Relaxed structures from a DFT study of Ge on Ga's site at the extrinsic stacking fault on (0001) in GaN (P63mc)

They can include metastable forms and reference structures, such as a clean host or a free molecule. Learned potentials proposed many of the starting structures, and made any amorphous part.

A guest at one site (Ga131GeN132, charge +1), relaxed in r2SCAN:
264
Lattice="9.551 -5.5143 0 0 11.0286 0 0 0 28.5262" pbc="T T T"
N 4.776 -2.757 1.95
N 6.368 0 1.95
N 7.959 2.757 1.95
N 0 5.514 1.95
N 3.184 5.514 1.95
N 6.368 5.514 1.95
N 7.959 -2.757 1.95
N 0 0 1.95
N 3.184 0 1.95
N 1.592 2.757 1.95
N 4.776 2.757 1.95
N 1.592 8.271 1.95
Ga 6.367 -3.676 2.586
Ga 1.592 -0.919 2.585
Ga 4.776 -0.919 2.585
Ga 7.959 -0.919 2.586
Ga 0 1.838 2.585
Ga 3.184 1.838 2.585
Ga 6.368 1.838 2.585
Ga 1.592 4.595 2.585
Ga 4.776 4.595 2.585
Ga 7.959 4.595 2.585
Ga 0 7.352 2.585
Ga 3.184 7.352 2.585
N 6.367 -3.676 4.543
N 1.592 -0.919 4.543
N 4.776 -0.919 4.542
N 7.959 -0.918 4.543
N 0 1.838 4.543
N 3.184 1.838 4.543
N 6.368 1.838 4.543
N 1.592 4.595 4.542
N 4.776 4.596 4.543
N 7.959 4.595 4.542
N 0 7.352 4.543
N 3.184 7.352 4.543
Ga 4.775 -2.757 5.175
Ga 7.959 -2.757 5.174
Ga 0 0 5.173
Ga 3.184 0 5.173
Ga 6.367 0 5.175
Ga 1.592 2.758 5.173
Ga 4.777 2.758 5.174
Ga 7.96 2.758 5.175
Ga 0 5.514 5.175
Ga 3.184 5.514 5.175
Ga 6.368 5.514 5.175
Ga 1.592 8.271 5.174
N 4.775 -2.756 7.135
N 7.958 -2.756 7.133
N 0 0 7.135
N 3.184 0 7.135
N 6.366 0 7.135
N 1.592 2.757 7.135
N 4.777 2.758 7.133
N 7.96 2.759 7.135
N 0.001 5.513 7.135
N 3.183 5.513 7.135
N 6.369 5.515 7.135
N 1.592 8.27 7.133
Ga 6.367 -3.675 7.764
Ga 9.549 -3.675 7.758
Ga 4.775 -0.918 7.765
Ga 7.958 -0.918 7.764
Ga 3.186 1.84 7.758
Ga 6.369 1.839 7.764
Ga 1.592 4.595 7.765
Ga 4.777 4.596 7.764
Ga 7.96 4.596 7.765
Ga 0 7.351 7.764
Ga 3.184 7.351 7.764
Ga 1.592 10.107 7.758
N 6.365 -3.673 9.724
N 9.549 -3.674 9.724
N 4.769 -0.914 9.734
N 7.956 -0.918 9.724
N 3.186 1.84 9.724
N 6.37 1.841 9.724
N 1.592 4.587 9.734
N 4.779 4.597 9.724
N 7.967 4.6 9.734
N 0.001 7.35 9.724
N 3.183 7.35 9.724
N 1.592 10.107 9.724
Ga 0.006 0.004 10.334
Ga 3.178 0.004 10.334
Ga 1.592 2.751 10.334
Ga 7.953 -2.753 10.352
Ga 6.367 0.004 10.354
Ga 9.548 -0.002 10.354
Ga 4.782 2.761 10.352
Ga 7.963 2.756 10.354
Ga 3.187 5.512 10.354
Ga 6.368 5.518 10.354
Ga 1.592 8.265 10.352
Ga 4.772 8.271 10.354
N 7.957 -2.755 12.312
N 4.768 -2.749 12.314
N 0.053 0.031 12.336
N 3.131 0.031 12.336
N 6.357 0.004 12.314
N 1.592 2.696 12.336
N 4.778 2.759 12.312
N 7.968 2.765 12.314
N 0.003 5.504 12.314
N 3.181 5.504 12.314
N 6.379 5.518 12.314
N 1.592 8.269 12.312
Ga 7.947 -4.58 12.967
Ga 6.362 -1.834 12.96
Ga 9.532 -1.834 12.967
Ge 1.592 0.919 12.958
Ga 4.788 0.935 12.968
Ga 7.959 0.919 12.958
Ga 3.204 3.68 12.967
Ga 6.373 3.68 12.96
Ga 1.592 6.427 12.96
Ga 4.776 6.434 12.958
Ga 0.007 9.172 12.968
Ga 3.177 9.172 12.968
N 1.592 0.919 14.844
N 3.185 -1.836 14.909
N 6.369 -1.838 14.908
N 4.775 0.917 14.909
N 7.96 0.919 14.906
N 0.002 3.677 14.909
N 3.182 3.677 14.908
N 6.367 3.676 14.908
N 9.55 3.678 14.909
N 1.592 6.435 14.908
N 4.776 6.434 14.906
N 7.96 6.432 14.909
Ga 6.363 -3.675 15.561
Ga 9.533 -3.665 15.558
Ga 4.78 -0.921 15.562
Ga 7.956 -0.916 15.561
Ga 3.203 1.849 15.558
Ga 6.372 1.839 15.561
Ga 1.592 4.601 15.562
Ga 4.779 4.599 15.561
Ga 7.955 4.593 15.562
Ga -0.001 7.348 15.561
Ga 3.185 7.348 15.561
Ga 1.592 10.088 15.558
N 6.369 -3.678 17.504
N 1.592 -0.912 17.492
N 4.777 -0.92 17.504
N 7.961 -0.92 17.504
N 0.007 1.834 17.492
N 3.177 1.834 17.492
N 6.366 1.837 17.504
N 1.592 4.596 17.504
N 4.774 4.595 17.504
N 7.959 4.595 17.504
N 0 7.354 17.504
N 3.184 7.354 17.504
Ga 4.777 -2.758 18.158
Ga 7.96 -2.758 18.155
Ga 3.186 -0.002 18.156
Ga 6.369 -0.001 18.158
Ga 1.592 2.76 18.156
Ga 4.775 2.756 18.155
Ga 7.958 2.756 18.158
Ga 0 5.516 18.158
Ga 3.184 5.516 18.158
Ga 6.367 5.513 18.158
Ga 9.549 5.513 18.156
Ga 1.592 8.272 18.155
N 4.777 -2.758 20.101
N 7.962 -2.759 20.097
N 0.001 0 20.098
N 3.184 0 20.098
N 6.368 -0.001 20.101
N 1.592 2.756 20.098
N 4.774 2.755 20.097
N 7.959 2.757 20.101
N 0.001 5.514 20.101
N 3.184 5.514 20.101
N 6.367 5.513 20.101
N 1.592 8.273 20.097
Ga 6.368 -3.677 20.749
Ga 1.592 -0.919 20.75
Ga 4.776 -0.92 20.749
Ga 7.96 -0.92 20.749
Ga 0.001 1.837 20.75
Ga 3.183 1.837 20.75
Ga 6.367 1.837 20.749
Ga 1.592 4.595 20.749
Ga 4.775 4.594 20.749
Ga 7.959 4.595 20.749
Ga 0 7.353 20.749
Ga 3.184 7.353 20.749
N 6.368 -3.677 22.694
N 1.592 -0.919 22.694
N 4.775 -0.919 22.695
N 7.96 -0.92 22.694
N 0.001 1.837 22.694
N 3.184 1.837 22.694
N 6.367 1.838 22.694
N 1.592 4.594 22.695
N 4.776 4.594 22.694
N 7.96 4.595 22.695
N 0.001 7.352 22.694
N 3.184 7.352 22.694
Ga 4.776 -2.758 23.34
Ga 7.96 -2.758 23.341
Ga 0 -0.001 23.341
Ga 3.184 -0.001 23.341
Ga 6.368 -0.001 23.34
Ga 1.592 2.757 23.341
Ga 4.776 2.756 23.341
Ga 7.96 2.757 23.34
Ga 0 5.514 23.34
Ga 3.184 5.514 23.34
Ga 6.368 5.514 23.34
Ga 1.592 8.271 23.341
N 4.776 -2.758 25.289
N 7.96 -2.758 25.289
N 0 -0.001 25.289
N 3.184 -0.001 25.289
N 6.368 -0.001 25.289
N 1.592 2.756 25.289
N 4.776 2.756 25.289
N 7.959 2.757 25.289
N 0 5.514 25.289
N 3.184 5.514 25.289
N 6.368 5.514 25.289
N 1.592 8.271 25.289
Ga 6.368 -3.677 25.932
Ga 1.592 -0.92 25.932
Ga 4.776 -0.92 25.932
Ga 7.96 -0.92 25.932
Ga 0 1.838 25.932
Ga 3.184 1.838 25.932
Ga 6.368 1.837 25.932
Ga 1.592 4.595 25.932
Ga 4.776 4.595 25.932
Ga 7.959 4.595 25.932
Ga 0 7.352 25.932
Ga 3.184 7.352 25.932
N 6.368 -3.677 27.883
N 1.592 -0.919 27.883
N 4.776 -0.919 27.883
N 7.959 -0.919 27.883
N 0 1.838 27.883
N 3.184 1.838 27.883
N 6.368 1.838 27.883
N 1.592 4.595 27.883
N 4.776 4.595 27.883
N 7.959 4.595 27.883
N 0 7.352 27.883
N 3.184 7.352 27.883
Ga 4.776 -2.758 28.522
Ga 7.959 -2.757 28.522
Ga 0 0 28.522
Ga 3.184 0 28.522
Ga 6.368 0 28.522
Ga 1.592 2.757 28.522
Ga 4.776 2.757 28.522
Ga 7.959 2.757 28.522
Ga 0 5.514 28.522
Ga 3.184 5.514 28.522
Ga 6.368 5.514 28.522
Ga 1.592 8.271 28.522

A guest at one site (Ga131GeN132, charge +1), relaxed in r2SCAN:
264
Lattice="9.551 -5.5143 0 0 11.0286 0 0 0 28.5262" pbc="T T T"
Ga 4.776 -2.758 -0.002
Ga 7.96 -2.758 -0.002
Ga 0 -0.001 -0.002
Ga 3.184 -0.001 -0.002
Ga 6.368 -0.001 -0.002
Ga 1.592 2.756 -0.002
Ga 4.776 2.756 -0.002
Ga 7.96 2.756 -0.002
Ga 0 5.513 -0.002
Ga 3.184 5.514 -0.002
Ga 6.368 5.514 -0.002
Ga 1.592 8.27 -0.002
N 4.776 -2.758 1.949
N 7.96 -2.758 1.949
N 0.001 -0.001 1.949
N 3.184 -0.001 1.949
N 6.368 -0.001 1.949
N 1.593 2.757 1.949
N 4.776 2.757 1.949
N 7.96 2.757 1.949
N 0.001 5.514 1.949
N 3.184 5.514 1.949
N 6.368 5.514 1.949
N 1.593 8.271 1.949
Ga 6.368 -3.677 2.588
Ga 1.593 -0.92 2.588
Ga 4.776 -0.92 2.588
Ga 7.96 -0.92 2.588
Ga 0.001 1.838 2.588
Ga 3.184 1.838 2.588
Ga 6.368 1.838 2.588
Ga 1.593 4.595 2.588
Ga 4.776 4.595 2.588
Ga 7.96 4.595 2.588
Ga 0.001 7.352 2.588
Ga 3.184 7.352 2.588
N 6.368 -3.677 4.542
N 1.593 -0.919 4.542
N 4.777 -0.919 4.542
N 7.96 -0.919 4.542
N 0.001 1.838 4.542
N 3.185 1.838 4.542
N 6.369 1.838 4.542
N 1.593 4.595 4.542
N 4.777 4.595 4.542
N 7.96 4.595 4.542
N 0.001 7.352 4.542
N 3.185 7.352 4.542
Ga 4.776 -2.758 5.177
Ga 7.96 -2.757 5.177
Ga 0.001 0 5.177
Ga 3.185 0 5.177
Ga 6.368 0 5.177
Ga 1.593 2.757 5.177
Ga 4.777 2.757 5.177
Ga 7.96 2.757 5.177
Ga 0.001 5.514 5.177
Ga 3.185 5.514 5.177
Ga 6.369 5.514 5.177
Ga 1.593 8.271 5.177
N 4.776 -2.758 7.134
N 7.96 -2.757 7.134
N 0.002 0 7.134
N 3.185 0 7.135
N 6.368 0 7.134
N 1.593 2.757 7.135
N 4.777 2.757 7.135
N 7.961 2.758 7.134
N 0.001 5.514 7.134
N 3.185 5.514 7.134
N 6.369 5.514 7.134
N 1.594 8.271 7.134
Ga 6.369 -3.676 7.766
Ga 1.593 -0.92 7.766
Ga 4.777 -0.92 7.766
Ga 7.96 -0.919 7.767
Ga 0.001 1.838 7.766
Ga 3.185 1.838 7.765
Ga 6.369 1.838 7.766
Ga 1.593 4.596 7.766
Ga 4.777 4.596 7.766
Ga 7.961 4.596 7.767
Ga 0.001 7.352 7.766
Ga 3.185 7.351 7.767
N 6.369 -3.676 9.724
N 1.593 -0.92 9.727
N 4.777 -0.92 9.727
N 7.958 -0.917 9.728
N 0.001 1.838 9.727
N 3.185 1.838 9.727
N 6.37 1.838 9.727
N 1.593 4.596 9.727
N 4.777 4.596 9.727
N 7.963 4.597 9.728
N 3.185 7.35 9.728
N 0.001 7.353 9.724
Ga 3.185 -0.002 10.348
Ga 1.591 2.758 10.348
Ga 4.779 2.758 10.348
Ga 4.777 -2.759 10.354
Ga 7.959 -2.756 10.354
Ga 0.003 0.001 10.356
Ga 6.367 0.001 10.356
Ga 7.963 2.758 10.354
Ga 0 5.516 10.354
Ga 3.185 5.513 10.356
Ga 6.37 5.516 10.354
Ga 1.593 8.27 10.354
N 7.958 -2.755 12.316
N 0.009 0.005 12.327
N 3.185 -0.002 12.318
N 6.361 0.004 12.327
N 9.549 0.001 12.316
N 1.591 2.759 12.318
N 4.779 2.759 12.318
N 7.963 2.76 12.316
N 3.185 5.506 12.327
N 6.372 5.516 12.316
N 1.594 8.268 12.316
N 4.776 8.268 12.316
Ga 9.546 -1.834 12.948
Ga 1.599 0.923 12.931
Ga 4.77 0.923 12.931
Ga 3.185 3.669 12.931
Ga 6.375 3.68 12.948
Ga 3.185 9.183 12.948
Ga 7.961 -4.591 12.95
Ga 6.365 -1.839 12.95
Ga 7.96 0.923 12.95
Ga 1.59 6.431 12.95
Ga 4.78 6.431 12.95
Ga 0.005 9.189 12.95
N 7.971 -4.592 14.909
N 6.36 -1.83 14.909
N 9.549 -1.837 14.908
N 1.646 0.95 14.932
N 4.723 0.95 14.932
N 7.949 0.922 14.909
N 3.184 3.615 14.932
N 6.371 3.678 14.908
N 1.595 6.422 14.909
N 4.774 6.422 14.909
N 0.009 9.198 14.909
N 3.184 9.187 14.908
Ga 6.368 -3.676 15.554
Ga 9.539 -3.661 15.563
Ga 4.769 -0.938 15.563
Ga 7.954 -0.916 15.555
Ge 3.184 1.838 15.555
Ga 6.381 1.854 15.563
Ga 1.573 4.598 15.563
Ga 4.796 4.598 15.563
Ga 7.966 4.599 15.555
Ga 3.184 7.346 15.555
Ga 0.001 7.352 15.554
Ga 1.6 10.091 15.563
N 3.184 1.838 17.439
N 6.368 -3.677 17.501
N 1.591 -0.918 17.504
N 4.777 -0.918 17.504
N 7.96 -0.92 17.503
N 0.001 1.836 17.504
N 6.367 1.836 17.503
N 1.594 4.595 17.504
N 4.774 4.595 17.504
N 7.959 4.594 17.503
N 0 7.352 17.501
N 3.184 7.353 17.503
Ga 7.955 -2.756 18.158
Ga 3.184 -0.021 18.155
Ga 6.372 -0.003 18.158
Ga 9.548 0.003 18.158
Ga 1.574 2.767 18.155
Ga 4.794 2.767 18.155
Ga 7.964 2.758 18.158
Ga 3.184 5.519 18.158
Ga 6.371 5.517 18.158
Ga 9.547 5.511 18.158
Ga 1.591 8.266 18.158
Ga 4.777 8.266 18.158
N 4.775 -2.757 20.099
N 7.96 -2.758 20.099
N 3.184 0.006 20.088
N 6.368 -0.001 20.099
N 1.598 2.753 20.088
N 4.77 2.753 20.088
N 7.958 2.756 20.099
N 0.001 5.513 20.099
N 3.184 5.514 20.099
N 6.367 5.513 20.099
N 1.592 8.272 20.099
N 0 11.027 20.099
Ga 4.777 -0.92 20.748
Ga 0 1.836 20.748
Ga 6.368 1.836 20.748
Ga 1.593 4.595 20.748
Ga 4.775 4.595 20.748
Ga 1.591 10.109 20.748
Ga 6.367 -3.677 20.751
Ga 7.96 -0.92 20.751
Ga 3.184 1.837 20.754
Ga 7.959 4.594 20.751
Ga 0 7.352 20.751
Ga 3.184 7.352 20.751
N 6.367 -3.677 22.693
N 1.593 -0.919 22.691
N 4.774 -0.919 22.691
N 7.959 -0.92 22.693
N 0.001 1.838 22.691
N 3.184 1.837 22.692
N 6.366 1.838 22.691
N 1.592 4.593 22.691
N 4.776 4.593 22.691
N 7.96 4.594 22.693
N 0 7.351 22.693
N 3.184 7.351 22.693
Ga 4.775 -2.758 23.342
Ga 7.959 -2.758 23.342
Ga 0.001 -0.001 23.341
Ga 3.184 -0.001 23.343
Ga 6.367 -0.001 23.341
Ga 1.592 2.756 23.343
Ga 4.776 2.756 23.343
Ga 7.959 2.756 23.342
Ga 0 5.513 23.342
Ga 3.184 5.513 23.341
Ga 6.367 5.513 23.342
Ga 1.592 8.271 23.342
N 4.776 -2.758 25.287
N 7.96 -2.759 25.287
N 0 -0.001 25.286
N 3.184 -0.001 25.288
N 6.367 -0.001 25.286
N 1.592 2.756 25.288
N 4.775 2.756 25.288
N 7.959 2.756 25.287
N 0 5.513 25.287
N 3.184 5.513 25.287
N 6.367 5.513 25.287
N 1.592 8.271 25.287
Ga 6.367 -3.677 25.933
Ga 1.592 -0.92 25.934
Ga 4.776 -0.92 25.934
Ga 7.959 -0.92 25.933
Ga 0 1.837 25.934
Ga 3.184 1.837 25.934
Ga 6.368 1.837 25.934
Ga 1.592 4.594 25.934
Ga 4.776 4.594 25.934
Ga 7.959 4.594 25.933
Ga 0 7.351 25.933
Ga 3.184 7.351 25.933
N 6.368 -3.677 27.881
N 1.592 -0.92 27.882
N 4.776 -0.92 27.882
N 7.96 -0.92 27.881
N 0 1.837 27.882
N 3.184 1.837 27.882
N 6.368 1.837 27.882
N 1.592 4.594 27.882
N 4.776 4.594 27.882
N 7.96 4.594 27.881
N 0 7.352 27.881
N 3.184 7.351 27.881

A guest at one site (Ga131GeN132, charge +1), relaxed in r2SCAN:
264
Lattice="9.551 -5.5143 0 0 11.0286 0 0 0 28.5262" pbc="T T T"
N 4.775 -2.757 1.951
N 7.958 -2.757 1.95
N 0 0 1.951
N 3.184 0 1.95
N 6.367 0 1.951
N 1.592 2.757 1.95
N 4.775 2.757 1.951
N 7.959 2.757 1.95
N 0 5.514 1.951
N 3.183 5.514 1.951
N 6.367 5.514 1.95
N 1.591 8.271 1.95
Ga 6.367 -3.676 2.583
Ga 1.593 -0.92 2.581
Ga 4.775 -0.919 2.583
Ga 7.959 -0.919 2.583
Ga 0 1.839 2.581
Ga 3.183 1.838 2.583
Ga 6.367 1.838 2.583
Ga 1.592 4.595 2.583
Ga 4.775 4.595 2.583
Ga 7.958 4.595 2.581
Ga 0 7.352 2.583
Ga 3.183 7.352 2.583
N 6.367 -3.676 4.544
N 1.593 -0.92 4.542
N 4.775 -0.918 4.543
N 7.959 -0.92 4.543
N 0 1.839 4.542
N 3.183 1.838 4.544
N 6.368 1.838 4.543
N 1.592 4.595 4.543
N 4.776 4.596 4.543
N 7.958 4.595 4.542
N 0 7.353 4.544
N 3.183 7.352 4.543
Ga 4.775 -2.757 5.172
Ga 7.958 -2.757 5.172
Ga 0 0 5.159
Ga 3.184 0 5.172
Ga 6.367 0 5.173
Ga 1.592 2.758 5.172
Ga 4.776 2.757 5.172
Ga 7.959 2.757 5.172
Ga 0 5.514 5.172
Ga 3.183 5.514 5.173
Ga 6.366 5.514 5.172
Ga 1.592 8.271 5.172
N 4.776 -2.758 7.132
N 7.962 -2.76 7.138
N 0 0 7.125
N 3.18 -0.001 7.138
N 6.367 0 7.134
N 1.589 2.755 7.138
N 4.775 2.757 7.132
N 7.96 2.761 7.138
N 0 5.515 7.132
N 3.183 5.514 7.134
N 6.371 5.513 7.138
N 1.591 8.275 7.138
Ga 1.587 -0.917 7.743
Ga 0 1.833 7.743
Ga 7.963 4.598 7.743
Ga 6.365 -3.675 7.764
Ga 4.776 -0.92 7.763
Ga 7.96 -0.918 7.763
Ga 3.186 1.839 7.764
Ga 6.366 1.838 7.763
Ga 1.591 4.597 7.763
Ga 4.774 4.594 7.763
Ga 0 7.35 7.764
Ga 3.185 7.352 7.763
N 6.365 -3.675 9.721
N 1.538 -0.888 9.741
N 4.764 -0.917 9.721
N 7.963 -0.93 9.721
N 0 1.776 9.741
N 3.186 1.839 9.721
N 6.374 1.847 9.721
N 1.588 4.585 9.721
N 4.786 4.597 9.721
N 8.013 4.626 9.741
N 0 7.35 9.721
N 3.176 7.361 9.721
Ga 4.77 -2.754 10.366
Ga 7.94 -2.754 10.371
Ge 0 0 10.361
Ga 3.196 0.015 10.371
Ga 6.367 0 10.361
Ga 7.965 2.739 10.371
Ga 1.61 2.761 10.371
Ga 4.78 2.76 10.366
Ga 0 5.508 10.366
Ga 3.183 5.514 10.361
Ga 6.355 5.529 10.371
Ga 1.585 8.253 10.371
N 0 0 12.247
N 4.776 -2.758 12.314
N 7.961 -2.757 12.313
N 3.183 -0.002 12.313
N 6.367 0 12.31
N 1.589 2.758 12.313
N 4.774 2.756 12.314
N 7.957 2.759 12.313
N 0 5.516 12.314
N 3.183 5.514 12.31
N 6.368 5.512 12.313
N 1.593 8.273 12.313
Ga 7.941 -4.585 12.962
Ga 3.188 -1.841 12.967
Ga 6.364 -1.835 12.965
Ga 1.61 0.93 12.962
Ga 4.779 0.92 12.965
Ga 7.958 0.915 12.965
Ga 0 3.681 12.967
Ga 3.186 3.679 12.965
Ga 6.363 3.674 12.967
Ga 1.593 6.429 12.965
Ga 4.771 6.434 12.965
Ga 0 9.169 12.962
N 7.966 -4.599 14.897
N 3.184 -1.839 14.91
N 6.369 -1.839 14.909
N 1.585 0.915 14.897
N 4.774 0.917 14.909
N 7.958 0.921 14.909
N 0 3.677 14.91
N 3.181 3.676 14.909
N 6.366 3.675 14.91
N 1.592 6.435 14.909
N 4.777 6.432 14.909
N 0 9.198 14.897
Ga 6.368 -3.677 15.558
Ga 1.594 -0.921 15.559
Ga 4.777 -0.92 15.562
Ga 7.959 -0.917 15.562
Ga 0 1.841 15.559
Ga 3.182 1.837 15.558
Ga 6.366 1.837 15.562
Ga 1.591 4.597 15.562
Ga 4.774 4.594 15.562
Ga 7.956 4.594 15.559
Ga 0 7.353 15.558
Ga 3.185 7.352 15.562
N 6.37 -3.678 17.502
N 1.591 -0.919 17.502
N 4.776 -0.92 17.506
N 7.959 -0.918 17.506
N 0 1.837 17.502
N 3.181 1.836 17.502
N 6.366 1.838 17.506
N 1.591 4.596 17.506
N 4.775 4.594 17.506
N 7.959 4.595 17.502
N 0 7.355 17.502
N 3.184 7.352 17.506
Ga 4.777 -2.758 18.156
Ga 7.959 -2.757 18.156
Ga 0 0 18.156
Ga 3.183 -0.001 18.156
Ga 6.367 0 18.158
Ga 1.591 2.757 18.156
Ga 4.774 2.756 18.156
Ga 7.958 2.757 18.156
Ga 0 5.516 18.156
Ga 3.183 5.514 18.158
Ga 6.367 5.513 18.156
Ga 1.592 8.272 18.156
N 4.776 -2.758 20.102
N 7.959 -2.758 20.102
N 0 0 20.101
N 3.183 -0.001 20.102
N 6.367 0 20.103
N 1.591 2.757 20.102
N 4.774 2.756 20.102
N 7.959 2.757 20.102
N 0 5.515 20.102
N 3.183 5.514 20.103
N 6.367 5.514 20.102
N 1.592 8.271 20.102
Ga 6.367 -3.677 20.748
Ga 1.591 -0.919 20.748
Ga 4.775 -0.92 20.748
Ga 7.959 -0.919 20.748
Ga 0 1.838 20.748
Ga 3.183 1.838 20.748
Ga 6.367 1.838 20.748
Ga 1.591 4.595 20.748
Ga 4.775 4.595 20.748
Ga 7.959 4.595 20.748
Ga 0 7.353 20.748
Ga 3.184 7.352 20.748
N 6.367 -3.676 22.697
N 1.591 -0.919 22.696
N 4.775 -0.919 22.696
N 7.959 -0.919 22.696
N 0 1.838 22.696
N 3.183 1.838 22.697
N 6.367 1.838 22.696
N 1.591 4.595 22.696
N 4.775 4.595 22.696
N 7.959 4.595 22.696
N 0 7.352 22.697
N 3.183 7.352 22.696
Ga 4.775 -2.757 23.339
Ga 7.959 -2.757 23.339
Ga 0 0 23.339
Ga 3.183 0 23.339
Ga 6.367 0 23.339
Ga 1.591 2.757 23.339
Ga 4.775 2.757 23.339
Ga 7.959 2.757 23.339
Ga 0 5.514 23.339
Ga 3.183 5.514 23.339
Ga 6.367 5.514 23.339
Ga 1.592 8.271 23.339
N 4.775 -2.757 25.291
N 7.959 -2.757 25.291
N 0 0 25.291
N 3.183 0 25.291
N 6.367 0 25.29
N 1.591 2.757 25.291
N 4.775 2.757 25.291
N 7.959 2.757 25.291
N 0 5.514 25.291
N 3.183 5.514 25.29
N 6.367 5.514 25.291
N 1.591 8.271 25.291
Ga 6.367 -3.676 25.93
Ga 1.592 -0.919 25.93
Ga 4.775 -0.919 25.93
Ga 7.959 -0.919 25.93
Ga 0 1.838 25.93
Ga 3.183 1.838 25.93
Ga 6.367 1.838 25.93
Ga 1.591 4.595 25.93
Ga 4.775 4.595 25.93
Ga 7.959 4.595 25.93
Ga 0 7.352 25.93
Ga 3.183 7.352 25.93
N 6.367 -3.676 27.884
N 1.592 -0.919 27.884
N 4.775 -0.919 27.884
N 7.959 -0.919 27.884
N 0 1.838 27.884
N 3.183 1.838 27.884
N 6.367 1.838 27.884
N 1.591 4.595 27.884
N 4.775 4.595 27.884
N 7.959 4.595 27.884
N 0 7.352 27.884
N 3.183 7.352 27.884
Ga 4.775 -2.757 28.52
Ga 7.959 -2.757 28.519
Ga 0 0 28.519
Ga 3.184 0 28.519
Ga 6.367 0 28.52
Ga 1.592 2.757 28.519
Ga 4.775 2.757 28.52
Ga 7.959 2.757 28.519
Ga 0 5.514 28.52
Ga 3.183 5.514 28.52
Ga 6.367 5.514 28.519
Ga 1.591 8.271 28.519
